Relaxed surfaces of Ba4Th3O10 (Pbca)

Miller indices refer to the conventional cell with roughly a = 6.4 Å, b = 6.4 Å, c = 31.6 Å. A slab's termination, or an adsorbate's site, needn't be the most stable one. Unless it was free, the lattice is the bulk crystal's, which may come from another functional.

A (112) slab (48 Ba, 120 O and 36 Th atoms), relaxed in r2SCAN with the first 98 atoms held:
204
Lattice="9.036 0 0 -0.0373 32.885 0 0 0 30.4666" pbc="T T F"
Th 2.29 1.22 12.132
Th 6.831 1.226 12.11
O 4.938 18.078 12.244
O 6.817 8.706 12.285
Ba 8.962 27.052 12.267
O 4.567 0.713 12.351
Ba 4.352 27.027 12.356
O 2.859 3.425 12.524
O 3.998 10.482 12.728
Ba 7.018 19.667 12.822
O 2.293 13.253 12.869
Ba 2.408 19.641 12.911
O 2.507 22.225 12.852
O 1.945 28.718 12.933
Th 0.037 12.718 13.061
Th 4.555 12.718 13.061
Ba 6.703 5.795 13.211
O 7.128 29.604 13.189
O 6.604 3.212 13.271
Ba 2.093 5.77 13.3
O 6.817 12.184 13.254
O 5.112 14.955 13.394
O 6.251 22.012 13.599
O 2.294 16.731 13.837
O 4.543 24.724 13.772
Ba 4.721 31.295 13.767
O 4.173 7.359 13.878
Ba 0.111 31.269 13.855
Th 2.28 24.21 14.012
Th 6.821 24.217 13.99
O 0.403 8.183 14.116
O 7.19 0.19 14.181
O 8.781 14.72 14.214
Th 0.03 17.039 14.313
Th 4.571 17.046 14.29
O 0.03 23.693 14.256
O 7.362 26.465 14.334
O 1.923 1.015 14.415
O 0.257 19.338 14.376
Ba 4.453 2.695 14.675
Ba 7.008 9.913 14.705
Ba 8.879 2.669 14.764
Ba 2.398 9.888 14.793
O 6.817 17.35 14.792
O 4.543 28.188 14.787
O 0.379 11.654 15.108
O 4.002 19.125 15.123
O 1.995 26.231 15.154
Th 2.287 28.54 15.233
Th 6.805 28.54 15.233
O 0.61 5.07 15.343
O 2.579 30.849 15.313
O 4.232 12.541 15.359
O 6.831 6.846 15.674
Ba 2.213 14.307 15.673
Ba 4.768 21.526 15.703
O 0.031 28.892 15.679
Ba 6.639 14.282 15.762
Ba 0.158 21.5 15.792
O 4.354 4.857 16.09
O 2.688 23.18 16.052
O 6.248 30.615 16.132
O 4.581 0.502 16.211
Th 0.04 7.149 16.176
Th 4.581 7.156 16.154
O 4.866 9.475 16.253
O 6.458 24.005 16.285
O 4.208 16.012 16.351
Th 2.294 32.87 16.454
Th 6.789 32.864 16.477
O 2.318 7.464 16.629
O 0.439 16.836 16.588
Ba 4.463 25.811 16.611
Ba 8.889 25.785 16.7
O 0.031 32.357 16.695
O 7.396 2.184 16.868
O 8.535 9.24 17.072
O 6.83 12.011 17.213
Ba 2.519 18.425 17.166
O 7.044 20.984 17.196
Ba 6.945 18.4 17.255
O 6.482 27.476 17.277
Th 0.056 11.477 17.405
Th 4.574 11.477 17.405
O 2.629 28.362 17.533
O 2.104 1.97 17.615
Ba 6.629 4.529 17.644
Ba 2.203 4.554 17.555
O 2.318 10.942 17.598
O 0.613 13.713 17.738
O 1.752 20.77 17.943
O 0.044 23.482 18.116
Ba 0.222 30.053 18.111
O 8.709 6.117 18.223
O 6.83 15.489 18.181
Ba 4.648 30.028 18.199
Th 2.322 22.975 18.334
Th 6.816 22.969 18.357
O 0.259 19.577 8.099
Ba 2.274 20.923 8.637
Ba 7.099 20.874 8.675
Th 0.038 13.756 8.819
O 6.714 13.921 8.78
Th 4.541 13.967 8.857
O 8.992 11.669 9.001
O 2.406 13.517 9.015
O 2.475 31.107 9.085
O 0.345 15.967 9.294
O 6.972 23.218 9.464
O 4.658 20.421 9.608
O 2.171 23.181 9.641
Ba 0.42 32.457 9.582
Ba 4.368 32.581 9.649
O 6.747 18.151 9.693
Th 2.283 25.436 9.725
Th 6.82 25.385 9.747
O 0.027 25.648 9.737
Th 0.053 18.217 9.839
O 2.518 1.454 9.905
O 4.374 15.894 9.858
O 4.736 9.691 9.972
Th 4.577 18.222 10.042
O 4.559 25.152 10.139
O 2.66 27.573 10.189
O 6.645 2.578 10.275
O 2.354 18.589 10.342
Ba 2.426 11.013 10.379
Ba 8.803 3.839 10.47
Ba 4.445 3.879 10.509
Ba 6.837 11.1 10.46
O 8.984 29.817 10.549
O 4.772 12.91 10.71
O 6.628 27.528 10.743
O 6.959 32.098 10.724
Th 2.277 29.72 10.819
O 8.6 20.343 10.852
Th 6.812 29.781 10.961
O 8.806 13.807 11.056
O 4.979 6.115 11.26
Ba 6.865 15.558 11.345
Ba 4.564 22.775 11.251
Ba 0.132 22.864 11.328
O 4.579 30.181 11.284
O 2.167 8.261 11.418
Ba 2.04 15.497 11.421
Th 4.516 8.339 11.695
O 8.904 6.02 11.775
O 7.2 24.762 11.821
O 1.747 31.863 11.836
O 0.022 1.759 11.886
Th 0.029 8.346 11.907
O 1.981 25.249 11.933
O 0.258 10.617 12.007
O 8.758 17.272 12.009
O 2.598 31.833 18.54
O 4.817 6.933 18.55
Th 4.562 15.834 18.58
O 4.589 22.432 18.582
O 2.827 25.213 18.635
O 4.35 13.586 18.718
Th 0.075 15.918 18.743
O 4.745 18.162 18.712
O 6.398 32.323 18.654
Ba 2.557 8.776 19
O 2.409 15.965 19.016
Ba 4.472 1.308 19.17
Ba 0.047 1.446 19.218
O 8.655 18.114 19.207
O -0.004 26.892 19.188
Ba 7.069 8.888 19.262
O 4.94 10.398 19.313
Th 6.797 27.298 19.504
O 5.129 3.838 19.594
O 8.759 11.382 19.598
Th 2.297 27.362 19.648
O 6.649 24.978 19.741
O 6.979 29.548 19.723
Ba 6.923 13.021 19.877
O 4.626 27.255 19.924
Ba 1.844 13.095 19.962
Ba 0.174 20.352 19.967
Ba 4.847 20.359 19.999
O 2.339 5.431 20.184
O 7.002 21.622 20.198
O 1.907 29.504 20.282
O 0.008 31.928 20.328
Th 0.062 6.025 20.438
O 0.496 8.092 20.411
Th 4.613 5.783 20.536
O 8.89 14.541 20.462
O 2.08 22.724 20.56
O 4.54 31.437 20.735
Th 2.281 31.646 20.745
Th 6.788 31.691 20.721
O 2.427 1.015 20.838
Ba 0.206 24.506 20.814
O 8.961 3.73 20.884
O 6.849 6.129 20.881
Ba 4.157 24.628 20.883
O 6.658 0.967 21.037
O 2.1 25.973 21.383
Ba 2.263 3.256 21.897
Ba 6.641 3.272 21.898
O 4.394 4.52 22.32

A (112) slab (48 Ba, 120 O and 36 Th atoms), relaxed in r2SCAN with the first 110 atoms held:
204
Lattice="9.036 0 0 -0.0373 32.885 0 0 0 31.1035" pbc="T T F"
O 8.535 9.24 12.121
Ba 2.519 18.425 12.215
O 7.044 20.984 12.244
O 6.83 12.011 12.261
Ba 6.945 18.4 12.303
O 6.482 27.476 12.325
Th 0.056 11.477 12.454
Th 4.574 11.477 12.454
Ba 2.203 4.554 12.604
O 2.318 10.942 12.646
O 2.629 28.362 12.582
O 2.104 1.97 12.663
Ba 6.629 4.529 12.692
O 0.613 13.713 12.786
O 1.752 20.77 12.991
O 6.83 15.489 13.229
O 0.044 23.482 13.164
Ba 4.648 30.028 13.248
Ba 0.222 30.053 13.159
O 8.709 6.117 13.271
Th 2.322 22.975 13.382
Th 6.816 22.969 13.405
O 4.94 6.941 13.508
O 4.282 13.479 13.606
O 4.567 22.452 13.648
O 2.653 31.833 13.573
Th 0.072 15.804 13.683
Th 4.567 15.798 13.705
O 2.863 25.224 13.726
O 4.794 18.097 13.768
O 6.422 32.658 13.807
Ba 8.99 1.453 14.067
Ba 2.509 8.672 14.097
Ba 4.38 1.428 14.156
Ba 6.935 8.646 14.186
O 2.317 16.108 14.185
O 0.044 26.947 14.179
O 4.916 10.412 14.5
O 8.538 17.883 14.515
O 6.532 24.99 14.546
Th 2.306 27.299 14.626
Th 6.824 27.299 14.626
O 5.146 3.829 14.736
O 7.116 29.608 14.705
O 8.769 11.3 14.751
O 2.331 5.604 15.067
Ba 6.75 13.066 15.066
Ba 0.269 20.284 15.095
O 4.568 27.651 15.072
Ba 2.14 13.041 15.154
Ba 4.695 20.259 15.184
O 7.225 21.939 15.444
O 8.891 3.616 15.483
Th 0.082 5.914 15.546
O 1.749 29.373 15.525
Th 4.577 5.908 15.569
O 0.367 8.233 15.645
O 0.044 32.145 15.603
O 8.745 14.771 15.743
O 1.958 22.764 15.678
Th 6.831 31.629 15.846
Th 2.29 31.622 15.869
O 6.854 6.223 16.022
O 4.975 15.595 15.98
Ba 8.999 24.569 16.003
Ba 4.389 24.544 16.092
O 4.567 31.115 16.087
O 2.897 0.942 16.26
O 4.036 7.999 16.465
O 2.331 10.77 16.605
Ba 2.445 17.158 16.647
Ba 7.055 17.184 16.559
O 2.544 19.742 16.588
O 1.983 26.235 16.669
Th 0.075 10.235 16.798
Th 4.593 10.235 16.798
Ba 6.74 3.313 16.948
O 7.165 27.121 16.926
O 6.641 0.729 17.007
Ba 2.13 3.287 17.037
O 6.854 9.701 16.99
O 5.15 12.472 17.13
O 6.289 19.529 17.335
O 4.581 22.241 17.508
Ba 4.758 28.812 17.503
O 4.21 4.876 17.615
O 2.331 14.248 17.573
Ba 0.149 28.787 17.592
Th 2.317 21.727 17.749
Th 6.858 21.734 17.726
O 0.441 5.7 17.852
O 7.19 30.592 17.917
O 8.818 12.238 17.95
Th 0.067 14.557 18.049
Th 4.609 14.563 18.027
O 0.068 21.211 17.992
O 0.295 16.855 18.113
O 7.399 23.983 18.07
O 1.923 31.417 18.151
Ba 4.49 0.212 18.411
Ba 7.045 7.43 18.441
Ba 8.916 0.187 18.5
Ba 2.436 7.405 18.53
O 6.854 14.867 18.529
O 4.58 25.705 18.524
O 0.416 9.171 18.844
O 4.039 16.642 18.859
O 2.032 23.748 18.89
Th 2.324 26.057 18.97
Th 6.842 26.057 18.97
O 7.017 29.879 8.491
Th 6.888 24.208 9.048
Ba 4.968 31.223 8.986
O 6.876 22.058 9.142
Th 2.338 24.091 9.14
O 4.611 24.189 9.104
Ba 8.89 31.352 9.061
O 2.368 21.962 9.16
O 7.025 0.302 9.325
O 0.274 8.412 9.394
O 2.192 1.374 9.636
O 0.096 23.976 9.598
O 7.171 26.348 9.598
Ba 4.361 2.597 9.833
Ba 8.988 2.589 9.886
Ba 7.281 9.821 9.902
Ba 2.167 9.925 9.974
O 4.507 28.638 9.955
O 2.192 26.302 10.071
O 2.467 30.88 10.101
O 0.303 11.607 10.231
Th 6.828 28.491 10.237
Th 2.335 28.536 10.352
Ba 0.01 21.587 10.541
Ba 4.741 21.816 10.495
O 0.47 4.852 10.645
O 4.303 12.749 10.607
O 0.097 28.952 10.681
O 6.756 7.075 10.801
Ba 6.338 14.24 10.947
Ba 2.346 14.298 10.919
O 4.421 4.824 11.127
Th 0.046 7.025 11.118
O 4.771 9.432 11.11
O 6.316 30.671 11.244
O 4.562 0.573 11.311
Th 4.604 7.129 11.276
O 2.795 23.649 11.27
O 6.522 23.993 11.317
O 4.275 15.932 11.446
Th 2.336 0.001 11.458
Th 6.822 0.034 11.56
O 2.369 7.464 11.618
Ba 4.513 25.753 11.645
O 0.053 32.406 11.628
Ba 8.948 25.741 11.697
O 0.44 17.006 11.775
O 7.41 2.231 11.921
O 0.59 2.595 18.943
O 4.365 9.993 19.076
O 2.463 28.288 19.058
Ba 4.669 19.132 19.305
Ba 0.298 19.142 19.382
O 0.16 25.96 19.416
O 6.807 4.313 19.466
Ba 2.225 11.78 19.526
Ba 6.762 11.761 19.605
O 2.473 20.334 19.609
O 6.474 28.22 19.618
O 4.547 30.678 19.641
Th 4.581 4.719 19.828
O 6.5 21.357 19.923
Th 0.072 4.68 19.983
O 4.798 7 19.98
O 4.266 13.539 20.105
O 0.051 30.125 20.078
Th 6.825 30.391 20.105
Th 2.279 30.511 20.13
O 4.473 2.482 20.155
O 2.408 4.753 20.196
O 0.701 13.994 20.168
Ba 4.761 23.22 20.234
O 6.961 32.623 20.231
Ba 8.727 23.421 20.275
O 8.775 6.874 20.613
O 6.888 9.262 20.632
O 2.106 32.55 20.748
O 6.605 24.643 20.752
O 2.386 8.862 20.998
Th 0.11 9.003 21.048
Ba 2.469 15.804 21.045
Th 4.64 9.049 21.054
Ba 6.848 15.9 21.05
Ba 6.807 1.979 21.238
Ba 2.067 2.068 21.229
O 0.168 11.301 21.288
O 8.856 3.29 21.708
O 6.907 13.478 21.785
O 4.682 11.113 21.879
Th 0.148 13.402 22.247
O 4.71 15.499 22.249
Th 4.626 13.298 22.321
O 0.005 15.574 22.293
O 2.39 13.516 22.492

A (112) slab (80 Ba, 200 O and 60 Th atoms), relaxed in r2SCAN with the first 110 atoms held:
340
Lattice="9.036 0 0 -0.0373 32.885 0 0 0 39.7916" pbc="T T F"
O 4.036 7.999 16.465
O 2.331 10.77 16.605
Ba 2.445 17.158 16.647
Ba 7.055 17.184 16.559
O 2.544 19.742 16.588
O 1.983 26.235 16.669
Th 0.075 10.235 16.798
Th 4.593 10.235 16.798
Ba 6.74 3.313 16.948
O 7.165 27.121 16.926
O 6.641 0.729 17.007
Ba 2.13 3.287 17.037
O 6.854 9.701 16.99
O 5.15 12.472 17.13
O 6.289 19.529 17.335
O 4.581 22.241 17.508
Ba 4.758 28.812 17.503
O 4.21 4.876 17.615
O 2.331 14.248 17.573
Ba 0.149 28.787 17.592
Th 2.317 21.727 17.749
Th 6.858 21.734 17.726
O 0.441 5.7 17.852
O 7.19 30.592 17.917
O 8.818 12.238 17.95
Th 0.067 14.557 18.049
Th 4.609 14.563 18.027
O 0.068 21.211 17.992
O 0.295 16.855 18.113
O 7.399 23.983 18.07
O 1.923 31.417 18.151
Ba 4.49 0.212 18.411
Ba 7.045 7.43 18.441
Ba 8.916 0.187 18.5
Ba 2.436 7.405 18.53
O 6.854 14.867 18.529
O 4.58 25.705 18.524
O 0.416 9.171 18.844
O 4.039 16.642 18.859
O 2.032 23.748 18.89
Th 2.324 26.057 18.97
Th 6.842 26.057 18.97
O 2.616 28.366 19.049
O 0.647 2.588 19.08
O 4.27 10.058 19.095
O 6.868 4.363 19.411
Ba 2.25 11.825 19.41
Ba 4.806 19.043 19.439
O 0.068 26.409 19.416
Ba 6.676 11.799 19.498
Ba 0.196 19.018 19.528
O 4.391 2.374 19.827
O 2.726 20.697 19.788
Th 0.077 4.666 19.913
Th 4.619 4.673 19.89
O 6.285 28.132 19.869
O 4.581 30.904 19.947
O 4.903 6.992 19.989
O 6.495 21.522 20.022
O 4.245 13.53 20.087
Th 2.332 30.387 20.19
Th 6.826 30.381 20.213
O 0.476 14.354 20.324
Ba 4.5 23.328 20.348
O 2.355 4.982 20.366
Ba 8.926 23.302 20.436
O 0.068 29.874 20.431
O 7.396 32.586 20.604
O 8.572 6.758 20.809
O 6.867 9.529 20.949
Ba 2.556 15.942 20.903
O 7.081 18.501 20.932
Ba 6.982 15.917 20.991
O 6.519 24.994 21.014
Th 0.093 8.994 21.142
Th 4.611 8.994 21.142
Ba 2.241 2.071 21.292
O 2.355 8.459 21.334
O 2.666 25.879 21.27
Ba 6.667 2.046 21.381
O 2.104 32.372 21.351
O 0.65 11.231 21.475
O 1.789 18.287 21.679
Ba 0.259 27.571 21.847
O 6.868 13.006 21.917
O 0.081 20.999 21.852
Ba 4.685 27.545 21.936
O 8.747 3.634 21.959
Th 2.359 20.492 22.07
Th 6.854 20.486 22.093
O 4.977 4.459 22.196
O 4.319 10.996 22.294
O 4.604 19.969 22.336
O 2.69 29.351 22.262
Th 0.109 13.322 22.371
Th 4.604 13.315 22.393
O 2.9 22.741 22.415
O 4.831 15.614 22.457
O 6.46 30.176 22.495
Ba 2.546 6.189 22.785
Ba 4.38 31.83 22.844
Ba 8.99 31.855 22.755
Ba 6.972 6.163 22.874
O 2.355 13.625 22.873
O 0.081 24.464 22.868
O 4.953 7.93 23.188
O 8.576 15.4 23.204
O 6.569 22.507 23.234
Th 2.343 24.816 23.314
Th 6.861 24.816 23.314
O 6.997 29.898 8.471
Ba 4.975 31.272 9.019
Th 2.343 24.137 9.138
Th 6.888 24.145 9.107
O 4.61 24.161 9.131
Ba 8.87 31.373 9.094
O 2.391 21.995 9.176
O 6.864 21.998 9.279
O 7.008 0.411 9.373
O 0.25 8.455 9.393
O 0.11 23.968 9.618
O 2.246 1.466 9.713
O 7.115 26.3 9.705
Ba 4.484 2.566 9.847
Ba 8.989 2.579 9.895
Ba 7.264 9.858 9.935
Ba 2.159 9.976 9.975
O 4.526 28.711 10.002
O 2.45 30.917 10.03
O 2.212 26.322 10.05
Th 6.839 28.504 10.21
O 0.321 11.708 10.292
Th 2.336 28.58 10.328
O 4.23 12.629 10.548
Ba 4.621 21.789 10.523
Ba 0.105 21.56 10.596
O 0.092 28.972 10.625
O 0.344 4.829 10.814
O 6.78 7.109 10.843
Ba 2.286 14.198 10.858
Ba 6.224 14.21 10.905
O 4.755 9.401 11.042
O 4.462 4.78 11.147
Th 0.059 7.068 11.122
Th 4.604 7.093 11.247
O 6.42 30.701 11.232
O 2.775 23.721 11.284
O 6.522 23.966 11.349
O 4.591 0.549 11.354
O 4.185 15.842 11.432
Th 2.359 0.002 11.482
Th 6.851 0.065 11.615
O 2.364 7.43 11.59
O 0.071 32.435 11.621
O 0.359 16.911 11.72
Ba 9.003 25.733 11.704
Ba 4.558 25.764 11.677
O 7.46 2.247 11.967
O 8.585 9.274 12.146
O 6.776 12.006 12.218
Ba 2.487 18.255 12.165
Ba 7.066 18.367 12.314
Th 4.54 11.39 12.414
O 6.451 27.681 12.38
Th 0.032 11.53 12.497
O 2.563 28.414 12.528
Ba 2.224 4.488 12.614
O 2.292 10.884 12.607
O 7.353 20.827 12.554
Ba 6.786 4.56 12.72
O 2.145 1.909 12.786
O 1.93 20.725 12.841
O 0.742 13.73 12.859
O 6.797 15.402 13.164
O 0.098 23.458 13.166
Ba 0.18 30.043 13.151
Ba 4.753 29.96 13.208
O 8.688 6.341 13.346
O 4.887 6.98 13.45
Th 6.87 22.91 13.385
Th 2.361 22.966 13.385
O 2.634 31.76 13.513
O 4.264 13.452 13.55
Th 0.051 15.815 13.65
O 4.818 18.106 13.605
O 4.612 22.418 13.605
Th 4.548 15.803 13.682
O 2.923 25.22 13.844
O 6.453 32.712 13.875
Ba 0.002 1.445 14.137
Ba 2.451 8.628 14.076
O 2.298 16.299 14.103
Ba 4.39 1.44 14.218
Ba 7.012 8.605 14.16
O 0.076 26.967 14.164
O 4.897 10.375 14.478
O 8.418 17.902 14.489
O 6.562 24.988 14.484
Th 2.323 27.287 14.642
Th 6.852 27.287 14.618
O 7.141 29.609 14.739
O 5.165 3.852 14.751
O 8.738 11.328 14.787
Ba 0.244 20.335 14.931
O 2.348 5.604 15.056
Ba 6.715 13.074 15.064
Ba 4.681 20.235 15.128
O 4.582 27.683 15.052
Ba 2.162 13.026 15.178
O 8.881 3.637 15.44
O 7.278 22.024 15.48
O 1.753 29.358 15.535
Th 0.094 5.93 15.555
Th 4.581 5.911 15.572
O 0.058 32.115 15.597
O 0.394 8.236 15.689
O 8.737 14.797 15.741
O 1.972 22.742 15.665
Th 2.3 31.596 15.847
Th 6.837 31.621 15.867
O 6.85 6.234 16.009
O 4.941 15.598 15.969
Ba 9.005 24.539 15.993
Ba 4.438 24.533 16.085
O 4.568 31.122 16.093
O 2.86 0.935 16.262
O 5.138 1.37 23.323
O 8.815 8.827 23.415
O 7.167 27.111 23.435
O 2.378 3.125 23.797
Ba 6.799 10.585 23.817
Ba 0.322 17.787 23.751
Ba 4.695 17.752 23.815
O 4.591 25.114 23.791
Ba 2.208 10.573 23.869
O 8.956 1.143 24.105
O 7.237 19.376 24.073
O 1.774 26.864 24.15
Th 0.11 3.441 24.229
Th 4.629 3.387 24.257
O 0.073 29.644 24.337
O 0.452 5.761 24.406
O 2.029 20.313 24.415
O 8.758 12.392 24.462
Th 2.343 29.138 24.535
Th 6.831 29.182 24.537
O 6.881 3.765 24.68
O 5.007 13.107 24.674
Ba 8.951 22.14 24.726
O 4.593 28.579 24.689
Ba 4.465 22.065 24.784
O 2.835 31.307 25.084
O 4.07 5.499 25.172
Ba 7.068 14.663 25.228
O 2.626 17.286 25.276
O 2.362 8.289 25.361
Ba 2.421 14.663 25.363
O 2.086 23.676 25.417
Th 0.082 7.813 25.46
Th 4.632 7.757 25.472
O 6.882 7.202 25.571
O 7.286 24.446 25.571
O 6.528 31.155 25.617
Ba 2.052 0.81 25.807
Ba 6.97 0.794 25.76
O 5.125 10.022 25.814
O 6.23 16.96 25.975
O 2.352 11.934 26.174
Ba 4.682 26.392 26.234
O 4.435 2.162 26.3
Th 6.875 19.152 26.332
Ba 0.117 26.361 26.255
O 8.683 9.862 26.412
O 4.584 19.667 26.369
O 0.396 3.169 26.511
Th 2.323 19.241 26.472
O 0.097 18.656 26.557
O 7.111 28.13 26.617
Th 0.085 12.093 26.742
Th 4.619 12.104 26.738
O 7.302 21.396 26.709
O 1.996 28.486 26.701
O 0.3 14.477 27.003
Ba 7.046 5.004 27.146
Ba 2.285 5.033 27.175
O 6.868 12.457 27.243
Ba -0.017 30.435 27.199
O 4.567 23.117 27.306
Ba 4.561 30.63 27.326
O 0.148 0.111 27.532
O 0.3 6.873 27.58
O 4.085 14.234 27.577
Th 2.326 23.538 27.617
Th 6.856 23.598 27.719
O 4.475 7.526 27.766
Ba 4.627 16.694 27.94
O 2.2 21.211 27.908
O 2.477 25.802 27.861
O 0.139 23.414 27.972
Ba 0.169 16.745 28.191
O 6.832 1.942 28.307
Ba 2.291 9.242 28.301
Ba 6.773 9.297 28.303
O 2.403 17.852 28.313
O 6.495 25.777 28.268
O 4.554 28.194 28.427
Th 4.604 2.222 28.499
O 2.394 1.957 28.599
O 6.751 18.779 28.566
Th 0.092 2.207 28.676
O 4.666 4.527 28.663
O 4.244 11.072 28.787
O 0.738 11.42 28.813
O 0.056 27.722 28.771
Th 6.83 27.913 28.823
Th 2.298 27.963 28.802
Ba 4.815 20.729 28.864
Ba 8.724 20.852 28.939
O 6.955 30.138 28.879
O 2.132 30.157 29.01
O 4.61 0.017 29.104
O 8.985 4.455 29.211
O 6.879 6.724 29.385
O 6.691 22.204 29.46
O 2.367 6.544 29.607
Th 4.626 6.577 29.743
Ba 2.453 13.372 29.66
Ba 6.82 13.5 29.697
Th 0.095 6.58 29.788
Ba 6.98 32.418 29.872
O 0.122 8.84 30.015
Ba 2.144 32.453 29.961
O 6.898 11.036 30.441
O 0.039 0.857 30.452
O 4.657 8.666 30.505
Th 0.14 10.974 30.915
O 4.683 13.042 30.913
O 0.011 13.136 30.883
Th 4.619 10.863 31.004
O 2.381 11.043 31.176

A (011) slab (32 Ba, 80 O and 24 Th atoms), relaxed in r2SCAN with the first 60 atoms held:
136
Lattice="6.3762 0 0 0 32.2609 0 0 0 29.7617" pbc="T T F"
Ba 3.123 9.707 12.23
O 0.548 25.946 12.208
O 5.033 14.949 12.303
Th 6.36 7.587 12.425
Th 6.36 23.715 12.413
O 1.318 30.234 12.449
Ba 3.123 5.339 12.675
O 5.775 21.467 12.684
O 4.531 31.18 12.8
O 1.87 14.214 12.994
O 5.775 5.411 13.05
Ba 3.123 21.547 13.058
Th 0 3.177 13.312
Th 0 19.307 13.312
O 0.602 0.942 13.574
Ba 3.253 17.067 13.566
O 4.506 24.4 13.63
O 1.845 7.434 13.824
Ba 3.253 1.014 13.95
O 0.602 17.147 13.94
O 5.058 8.38 14.175
Th 0.016 14.899 14.211
Th 0.016 31.027 14.199
O 1.343 23.665 14.321
O 5.828 12.668 14.416
Ba 3.253 28.907 14.394
O 1.827 3.899 14.558
O 4.549 19.126 14.741
O 2.64 10.358 14.884
Ba 3.253 12.87 14.856
Ba 0.065 26.379 14.906
O 5.828 28.892 14.878
O 1.361 20.124 15.021
O 5.016 3.089 15.204
O 2.64 26.582 15.346
Ba 0.065 10.342 15.368
O 4.531 15.584 15.44
Th 3.205 8.222 15.563
Th 3.205 24.351 15.551
O 1.87 30.869 15.587
Ba 0.065 5.974 15.812
O 3.79 22.103 15.822
O 5.033 31.815 15.937
O 1.318 14.849 16.132
O 3.79 6.046 16.188
Ba 0.065 22.182 16.196
Th 3.188 3.812 16.45
Th 3.188 19.942 16.45
O 2.586 1.578 16.711
Ba 6.311 17.703 16.704
O 5.058 25.036 16.768
O 1.343 8.07 16.962
Ba 6.311 1.65 17.087
O 2.586 17.782 17.078
O 4.506 9.016 17.313
Th 3.172 15.534 17.348
Th 3.172 31.663 17.337
O 1.845 24.301 17.459
Ba 6.311 29.543 17.532
O 3.736 13.303 17.554
O 1.079 22.753 8.402
O 5.362 6.915 8.462
Ba 0.159 24.946 8.69
O 2.654 9.004 8.984
Ba 0.214 9.019 9.144
O 2.516 25.165 9.225
Th 3.348 7.015 9.329
O 1.131 18.594 9.318
Th 3.058 23.011 9.338
O 5.25 2.242 9.36
Ba 6.279 4.732 9.601
O 3.722 20.84 9.628
Ba 6.362 20.833 9.906
O 3.651 4.753 9.958
O 5.223 30.328 10.084
Th 3.316 2.51 10.233
O 1.13 13.973 10.187
Th 3.064 18.693 10.23
O 5.04 23.765 10.433
O 2.643 0.287 10.505
Ba 0.126 16.397 10.487
O 1.315 6.836 10.646
Ba 0.001 0.403 10.771
O 2.72 16.511 10.883
Th 3.068 14.182 11.116
Th 3.32 30.453 11.06
O 4.379 7.593 11.226
O 1.914 23.01 11.256
O 1.386 3.178 11.413
Ba 6.266 28.396 11.428
O 4.998 18.556 11.563
O 0.449 9.727 11.741
O 3.715 12.149 11.671
Ba 3.124 25.781 11.741
Ba 6.301 12.274 11.785
O 3.724 28.308 11.803
O 1.945 19.435 12.011
O 4.435 2.523 12.164
O 1.247 4.466 17.597
O 5.134 19.814 17.751
O 0.536 10.941 17.958
Ba 6.313 13.468 18.021
Ba 3.113 26.976 17.977
O 3.637 29.523 18.021
O 0.527 27.1 18.09
O 1.81 20.694 18.199
O 4.574 3.811 18.349
Ba 3.078 10.854 18.334
O 5.103 16.239 18.506
O 1.191 31.657 18.536
Th 6.256 25.068 18.646
Th 0.132 8.797 18.702
O 5.908 22.738 18.879
Ba 3.189 6.586 18.99
O 4.503 0.153 19.116
O 5.832 6.702 19.257
O 1.852 15.485 19.329
Ba 3.314 22.853 19.274
Th 0.128 4.479 19.529
Th 6.252 20.556 19.532
O 4.318 25.276 19.575
O 2.034 8.921 19.678
O 0.463 2.236 19.804
Ba 3.174 18.416 19.856
O 0.533 18.409 20.133
Ba 3.091 2.257 20.161
O 2.061 4.747 20.402
Th 6.246 16.238 20.423
O 4.319 20.656 20.444
Th 0.16 32.234 20.433
O 5.705 14.084 20.537
Ba 3.402 30.23 20.617
O 5.842 30.245 20.778
Ba 3.347 14.304 21.072
O 2.173 0.074 21.299
O 4.267 16.497 21.359
